Relaxed structures: GaAs0.625P0.375/Al0.25Ga0.75As0.375P0.625 on GaAs(001)

Each layer is strained to the substrate's lattice, and an alloy is one quasirandom cell.

A superlattice of the two layers (Al5As28Ga43P20), relaxed in r2SCAN:
96
Lattice="7.9917 0 0 0 7.9917 0 0 0 32.6819" pbc="T T T"
Ga 3.997 0.041 0.647
Ga 3.997 3.958 0.669
Ga 7.99 4.005 0.715
Ga 7.99 7.982 0.693
As 2.013 0 2.082
As 2.013 3.998 2.085
As 5.978 3.999 2.087
As 5.978 7.99 2.084
Ga 2.001 2.004 3.478
Ga 5.991 2.004 3.478
Ga 2.051 5.988 3.496
Ga 5.94 5.988 3.497
As 0 2.014 4.874
As 3.996 2.012 4.877
As 0 5.981 4.852
P 3.995 5.979 4.857
Ga 3.996 7.936 6.187
Ga 0 7.987 6.231
Ga 0 4.004 6.299
Ga 3.996 4.051 6.256
P 2.012 4.013 7.593
P 5.98 4.014 7.593
As 2.013 7.977 7.6
As 5.979 7.977 7.6
Ga 2.049 2.048 8.925
Ga 5.942 2.048 8.925
Ga 2.001 5.946 8.97
Ga 5.991 5.946 8.97
As 0 2.012 10.279
P 3.996 2.015 10.278
P 0 5.977 10.274
P 3.996 5.978 10.276
Ga 0 4.049 11.64
Ga 3.996 4 11.594
Ga 0 7.935 11.615
Ga 3.996 7.988 11.571
As 2.013 4.015 13.011
As 5.979 4.014 13.01
As 2.012 7.971 13.006
As 5.979 7.972 13.005
Ga 2 2.002 14.376
Ga 5.992 2.002 14.376
Ga 2.051 5.987 14.444
Ga 5.941 5.987 14.442
As 0 2.012 15.778
As 3.996 2.008 15.777
P 3.997 5.977 15.8
As 7.99 5.98 15.797
Ga 3.996 7.949 17.11
Ga 0.002 0.008 17.158
Ga 0 3.988 17.222
Ga 3.997 4.032 17.176
As 2.016 0.001 18.529
As 5.978 0 18.525
P 2.014 3.994 18.52
P 5.979 3.994 18.519
Al 2.046 2.046 19.885
Ga 5.941 2.046 19.886
Ga 1.999 5.944 19.865
Ga 5.992 5.943 19.866
As 0 2.011 21.244
P 3.994 2.014 21.244
As 3.997 5.98 21.263
As 7.99 5.979 21.268
Al 7.991 0.006 22.641
Ga 3.998 0.053 22.6
Ga 3.998 3.944 22.619
Al -0.001 3.989 22.663
P 2.012 0.015 23.935
P 5.979 0.015 23.933
P 2.013 3.98 23.939
P 5.978 3.981 23.936
Ga 2.051 5.988 25.22
Ga 5.939 5.988 25.219
Al 2.006 2.004 25.263
Ga 5.988 2.004 25.266
P 0.001 2.012 26.563
P 3.997 2.01 26.569
P 3.996 5.981 26.574
As 7.989 5.982 26.571
Ga 3.997 0.002 27.845
Ga 0 0.054 27.887
Ga 7.989 3.943 27.949
Ga 3.998 3.991 27.908
P 2.012 3.976 29.248
P 5.98 3.976 29.25
As 2.013 0.018 29.261
As 5.98 0.016 29.259
Al 2.048 2.047 30.637
Ga 5.942 2.046 30.638
Ga 2 5.943 30.569
Ga 5.991 5.942 30.572
As 0 2.012 31.991
P 3.995 2.015 31.993
As 0 5.978 31.972
As 3.995 5.98 31.973
